Relaxed crystal structures

Sr2MgTeO6 (I4/m), relaxed in PBE:
{"group": "I4/m", "cell": {"a": 5.638, "c": 8.102}, "sites": [["Sr", "4d", 0, 0.5, 0.25], ["Te", "2a", 0, 0, 0], ["Mg", "2b", 0, 0, 0.5], ["O", "4e", 0, 0, 0.2406], ["O", "8h", 0.2807, 0.201, 0]]}

SrMoO4 (I41/amd), relaxed in PBE:
{"group": "I4_1/amd", "origin": 2, "cell": {"a": 7.763, "c": 6.876}, "sites": [["Sr", "4a", 0, 0.75, 0.125], ["Mo", "4b", 0, 0.25, 0.375], ["O", "16h", 0, 0.4304, 0.2155]]}
